Relaxed structures: Fm-3m SnTe(100) on Pm-3m BaSnO3(100)

4 cells of SnTe(100) on 5 of BaSnO3(100), with [01-1] along [012]; the film is strained by +2.9% and +2.9% in the plane and −0.4% along its normal. The learned potential PET-MAD placed the film on the substrate, for up to three pairs of terminations. DFT then relaxed up to 6 Å on each side of the interface, with the rest of the substrate held and the rest of the film rigid, and the same atoms of each slab alone.

The interface (25 Ba, 75 O, 53 Sn and 28 Te atoms), relaxed in r2SCAN+rVV10:
181
Lattice="4.1233 8.2465 0 -8.2465 4.1233 0 0 0 53.76" pbc="T T F"
O -2.065 2.06 6.729
O -6.188 6.183 6.729
O -2.065 6.183 6.729
O 2.059 6.183 6.729
O -2.065 10.307 6.729
Ba -8.245 4.122 6.854
Ba -4.122 4.122 6.854
Ba 0.001 4.122 6.854
Ba -4.122 8.245 6.854
Ba 0.001 8.245 6.854
Sn -2.063 2.059 8.768
O 0 2.06 8.79
O -6.184 4.122 8.79
O -2.061 4.122 8.79
Sn -6.186 6.183 8.768
O -4.123 6.183 8.79
Sn -2.063 6.183 8.768
O 0 6.183 8.79
Sn 2.061 6.183 8.768
O -6.184 8.245 8.79
O -2.061 8.245 8.79
O 2.062 8.245 8.79
O -4.123 10.307 8.79
Sn -2.063 10.306 8.768
O 0 10.307 8.79
O -2.063 2.062 10.839
O -6.186 6.185 10.839
O -2.063 6.185 10.839
O 2.061 6.185 10.839
O -2.063 10.309 10.839
Ba -4.126 4.12 10.868
Ba -0.003 4.12 10.868
Ba -4.126 8.244 10.868
Ba -0.002 8.244 10.868
Ba 4.121 8.244 10.868
O -4.123 2.062 12.902
Sn -2.062 2.062 12.902
O 0 2.062 12.902
O -6.185 4.123 12.902
O -2.062 4.123 12.902
O 2.062 4.123 12.902
Sn -6.185 6.185 12.902
O -4.123 6.185 12.902
Sn -2.062 6.185 12.902
O 0 6.185 12.902
Sn 2.062 6.185 12.902
O -2.062 8.247 12.902
O 2.062 8.246 12.902
O -4.123 10.308 12.902
Sn -2.062 10.308 12.902
Ba 0 0 14.964
O -2.062 2.062 14.964
Ba -4.123 4.123 14.964
Ba 0 4.123 14.964
O -6.185 6.185 14.964
O -2.062 6.185 14.964
O 2.062 6.185 14.964
Ba -4.123 8.246 14.964
Ba 0 8.246 14.964
O -2.062 10.308 14.964
O -4.123 2.062 17.026
Sn -2.062 2.062 17.026
O 0 2.062 17.026
O -6.185 4.123 17.026
O -2.062 4.123 17.026
O 2.062 4.123 17.026
Sn -6.185 6.185 17.026
O -4.123 6.185 17.026
Sn -2.062 6.185 17.026
O 0 6.185 17.026
Sn 2.062 6.185 17.026
O -2.062 8.247 17.026
O 2.062 8.246 17.026
O -4.123 10.308 17.026
Sn -2.062 10.308 17.026
Ba 0 0 19.087
O -2.062 2.062 19.087
Ba -4.123 4.123 19.087
Ba 0 4.123 19.087
O -6.185 6.185 19.087
O -2.062 6.185 19.087
O 2.062 6.185 19.087
Ba -4.123 8.246 19.087
Ba 0 8.246 19.087
O -2.062 10.308 19.087
O 0.003 2.062 21.133
Sn -6.188 6.18 21.15
Sn -2.064 6.192 21.147
O -0.01 6.185 21.144
Sn 2.063 6.184 21.139
O -6.18 8.234 21.145
O -2.062 8.248 21.133
O -4.112 2.066 21.152
Sn -2.052 2.068 21.153
O -6.176 4.115 21.153
O -2.064 4.131 21.152
O -4.128 6.178 21.153
O 2.063 8.259 21.156
O -4.108 10.312 21.156
Sn -2.053 10.302 21.154
O 2.054 6.167 23.146
O -2.01 2.13 23.247
Ba -4.119 4.119 23.155
Ba 0.018 4.134 23.198
O -6.235 6.127 23.238
O -2.109 6.237 23.231
Ba 0.018 8.238 23.191
Ba 4.117 8.234 23.189
Ba -4.13 8.261 23.194
O -1.985 10.261 23.252
O 0.022 6.177 24.989
O 2.054 8.228 24.952
O -6.16 8.26 24.991
O -4.132 10.33 24.955
Sn 2.072 6.19 25.229
Sn -2.079 1.949 25.311
O -4.021 5.991 25.34
Sn -1.949 6.158 25.279
Sn -6.151 6.293 25.293
Sn -2.167 10.333 25.319
O -4.208 2.265 25.37
O -2.246 4.046 25.351
O -5.974 4.234 25.371
O 0.013 2.09 25.668
O -2.079 8.228 25.664
Sn -4.107 4.115 26.707
Sn 0.015 2.181 28.03
Sn -2.131 8.177 28.027
Te -0.803 5.15 28.133
Sn 2.223 6.1 28.138
Te -5.095 7.277 28.135
Te 1.405 9.259 28.123
Te -2.974 11.025 28.131
Te 2.24 6.127 31.06
Te -3.918 4.077 31.216
Sn -0.789 5.248 31.177
Sn -5.077 7.146 31.192
Sn 1.12 9.375 31.22
Sn -2.683 11.422 31.244
Te 0.293 2.003 31.29
Te -1.758 8.216 31.284
Sn 0.259 2.041 34.357
Sn -3.864 4.102 34.357
Te -0.772 5.133 34.357
Sn 2.321 6.164 34.357
Te -4.895 7.195 34.357
Sn -1.802 8.226 34.357
Te 1.29 9.257 34.357
Te -2.833 11.318 34.357
Te 0.259 2.041 37.514
Te -3.864 4.102 37.514
Sn -0.772 5.133 37.514
Te 2.321 6.164 37.514
Sn -4.895 7.195 37.514
Te -1.802 8.226 37.514
Sn 1.29 9.257 37.514
Sn -2.833 11.318 37.514
Sn 0.259 2.041 40.671
Sn -3.864 4.102 40.671
Te -0.772 5.133 40.671
Sn 2.321 6.164 40.671
Te -4.895 7.195 40.671
Sn -1.802 8.226 40.671
Te 1.29 9.257 40.671
Te -2.833 11.318 40.671
Te 0.201 1.92 43.936
Te -3.922 3.982 43.936
Te 2.263 6.043 43.936
Te -1.861 8.105 43.936
Sn -0.775 5.135 43.962
Sn -4.898 7.197 43.962
Sn 1.287 9.259 43.962
Sn -2.837 11.32 43.962
Sn 0.307 2.166 46.91
Sn -3.816 4.228 46.91
Sn 2.369 6.29 46.91
Sn -1.754 8.351 46.91
Te -0.826 4.993 46.965
Te -4.949 7.054 46.965
Te 1.236 9.116 46.965
Te -2.888 11.178 46.965

The strained slab of Fm-3m SnTe(100) alone (28 Sn and 28 Te atoms), relaxed in r2SCAN+rVV10:
56
Lattice="4.1233 8.2465 0 -8.2465 4.1233 0 0 0 32" pbc="T T F"
Te -0.695 5.264 6.55
Te -4.764 7.162 6.552
Te 1.421 9.224 6.552
Te -2.756 11.449 6.55
Sn 0.198 1.839 6.656
Sn -4.044 4.258 6.657
Sn 2.14 6.32 6.656
Sn -1.865 8.023 6.656
Sn -0.768 5.09 9.546
Sn -4.933 7.267 9.549
Sn 1.253 9.328 9.549
Sn -2.83 11.274 9.546
Te 0.34 2.111 9.608
Te -3.767 4.128 9.61
Te 2.417 6.19 9.609
Te -1.72 8.295 9.608
Sn 0.274 2.066 12.847
Sn -3.849 4.128 12.847
Te -0.757 5.159 12.847
Sn 2.336 6.19 12.847
Te -4.88 7.22 12.847
Sn -1.788 8.251 12.847
Te 1.305 9.282 12.847
Te -2.818 11.344 12.847
Te 0.274 2.066 16.004
Te -3.849 4.128 16.004
Sn -0.757 5.159 16.004
Te 2.336 6.19 16.004
Sn -4.88 7.22 16.004
Te -1.788 8.251 16.004
Sn 1.305 9.282 16.004
Sn -2.818 11.344 16.004
Sn 0.274 2.066 19.161
Sn -3.849 4.128 19.161
Te -0.757 5.159 19.161
Sn 2.336 6.19 19.161
Te -4.88 7.22 19.161
Sn -1.788 8.251 19.161
Te 1.305 9.282 19.161
Te -2.818 11.344 19.161
Te 0.216 1.946 22.425
Te -3.907 4.007 22.425
Te 2.278 6.069 22.425
Te -1.846 8.131 22.425
Sn -0.76 5.161 22.452
Sn -4.883 7.223 22.452
Sn 1.302 9.284 22.452
Sn -2.822 11.346 22.452
Sn 0.322 2.192 25.4
Sn -3.801 4.253 25.4
Sn 2.384 6.315 25.4
Sn -1.739 8.377 25.4
Te -0.811 5.018 25.455
Te -4.935 7.08 25.455
Te 1.25 9.141 25.455
Te -2.873 11.203 25.455

The interface (25 Ba, 75 O, 53 Sn and 28 Te atoms), relaxed in r2SCAN+rVV10:
181
Lattice="4.1233 8.2465 0 -8.2465 4.1233 0 0 0 53.76" pbc="T T F"
Sn -2.063 2.06 6.604
O -0.001 2.059 6.586
O -6.182 4.122 6.586
O -2.059 4.122 6.586
Sn -6.187 6.184 6.604
O -4.124 6.182 6.586
Sn -2.063 6.184 6.604
O -0.001 6.182 6.586
Sn 2.06 6.184 6.604
O -6.182 8.245 6.586
O -2.059 8.245 6.586
O 2.064 8.245 6.586
O -4.124 10.306 6.586
Sn -2.063 10.307 6.604
O -0.001 10.306 6.586
O -2.062 2.061 8.63
Ba -4.125 4.12 8.577
Ba -0.002 4.12 8.577
O -6.185 6.184 8.63
O -2.062 6.184 8.63
O 2.062 6.184 8.63
Ba -4.125 8.243 8.577
Ba -0.002 8.243 8.577
Ba 4.122 8.243 8.577
O -2.062 10.307 8.63
O -4.123 2.061 10.687
Sn -2.061 2.06 10.692
O 0.001 2.061 10.687
O -6.183 4.122 10.687
O -2.059 4.122 10.687
Sn -6.184 6.183 10.692
O -4.123 6.184 10.687
Sn -2.061 6.183 10.692
O 0.001 6.184 10.687
Sn 2.062 6.183 10.692
O -6.183 8.245 10.687
O -2.059 8.245 10.687
O 2.064 8.245 10.687
O -4.122 10.308 10.687
Sn -2.061 10.306 10.692
Ba 0 0 12.747
O -2.062 2.062 12.747
Ba -4.123 4.123 12.747
Ba 0 4.123 12.747
O -6.185 6.185 12.747
O -2.062 6.185 12.747
O 2.062 6.185 12.747
Ba -4.123 8.246 12.747
Ba 0 8.246 12.747
O -2.062 10.308 12.747
O -4.123 2.062 14.809
Sn -2.062 2.062 14.809
O 0 2.062 14.809
O -6.185 4.123 14.809
O -2.062 4.123 14.809
O 2.062 4.123 14.809
Sn -6.185 6.185 14.809
O -4.123 6.185 14.809
Sn -2.062 6.185 14.809
O 0 6.185 14.809
Sn 2.062 6.185 14.809
O -2.062 8.247 14.809
O 2.062 8.246 14.809
O -4.123 10.308 14.809
Sn -2.062 10.308 14.809
Ba 0 0 16.87
O -2.062 2.062 16.87
Ba -4.123 4.123 16.87
Ba 0 4.123 16.87
O -6.185 6.185 16.87
O -2.062 6.185 16.87
O 2.062 6.185 16.87
Ba -4.123 8.246 16.87
Ba 0 8.246 16.87
O -2.062 10.308 16.87
O -4.123 2.062 18.932
Sn -2.062 2.062 18.932
O 0 2.062 18.932
O -6.185 4.123 18.932
O -2.062 4.123 18.932
O 2.062 4.123 18.932
Sn -6.185 6.185 18.932
O -4.123 6.185 18.932
Sn -2.062 6.185 18.932
O 0 6.185 18.932
Sn 2.062 6.185 18.932
O -2.062 8.247 18.932
O 2.062 8.246 18.932
O -4.123 10.308 18.932
Sn -2.062 10.308 18.932
Ba 0.001 0.007 20.972
O -2.025 2.063 21.005
Ba -4.123 4.123 20.974
Ba -0.001 4.117 20.972
O -2.098 6.145 20.983
O -6.221 6.184 21.005
O 2.062 6.185 20.981
Ba -4.133 8.241 20.975
Ba 0.01 8.252 20.975
O -2.026 10.348 20.983
O -2.061 8.247 22.95
Sn -2.061 6.185 23.031
O 0.009 6.184 22.952
Sn 2.062 6.185 23.036
O -4.132 10.31 22.952
Sn -2.062 10.308 23.031
O -4.1 2.074 23.076
Sn -2.048 2.062 23.096
O -6.184 4.15 23.079
O -2.063 4.097 23.079
Sn -6.198 6.185 23.096
O -4.146 6.172 23.076
O -6.186 8.216 23.072
O 2.063 8.277 23.072
O 0 2.062 23.213
Ba -4.124 4.123 24.993
Ba 0.037 4.311 25.035
O -1.992 6.221 25.023
O 2.062 6.185 25.038
Ba -0.074 8.237 25.02
Ba -4.048 8.256 25.02
O -2.131 10.272 25.023
Ba -4.16 12.183 25.036
O -2.134 2.065 25.277
O -6.113 6.182 25.277
Sn -2.118 2.487 27.419
Sn -6.131 5.759 27.419
Te -3.263 6.256 28.187
Te -0.865 10.237 28.19
Te 1.167 4.205 28.351
Te 2.952 8.163 28.352
Sn 0.04 7.353 28.508
Sn -4.168 9.143 28.505
Sn -3.287 6.182 31.307
Sn -0.829 10.325 31.308
Te -2.046 3.078 31.378
Sn 1.094 3.945 31.439
Te -6.195 5.177 31.377
Te 0.015 7.288 31.392
Sn 3.039 8.439 31.439
Te -4.13 9.218 31.389
Sn -2.061 3.103 34.562
Te 1.032 4.134 34.562
Sn -6.184 5.165 34.562
Te -3.091 6.195 34.562
Sn 0.001 7.226 34.562
Te 3.094 8.257 34.562
Sn -4.122 9.288 34.562
Te -1.03 10.319 34.562
Te -2.061 3.103 37.719
Sn 1.032 4.134 37.719
Te -6.184 5.165 37.719
Sn -3.091 6.195 37.719
Te 0.001 7.226 37.719
Sn 3.094 8.257 37.719
Te -4.122 9.288 37.719
Sn -1.03 10.319 37.719
Sn -2.061 3.103 40.876
Te 1.032 4.134 40.876
Sn -6.184 5.165 40.876
Te -3.091 6.195 40.876
Sn 0.001 7.226 40.876
Te 3.094 8.257 40.876
Sn -4.122 9.288 40.876
Te -1.03 10.319 40.876
Te -2.119 2.982 44.141
Te -6.242 5.044 44.141
Te -0.057 7.106 44.141
Te -4.18 9.167 44.141
Sn 1.029 4.136 44.167
Sn -3.095 6.197 44.167
Sn 3.09 8.259 44.167
Sn -1.033 10.321 44.167
Sn -2.012 3.228 47.115
Sn -6.136 5.29 47.115
Sn 0.049 7.352 47.115
Sn -4.074 9.413 47.115
Te 0.977 3.993 47.17
Te -3.146 6.055 47.17
Te 3.039 8.116 47.17
Te -1.084 10.178 47.17
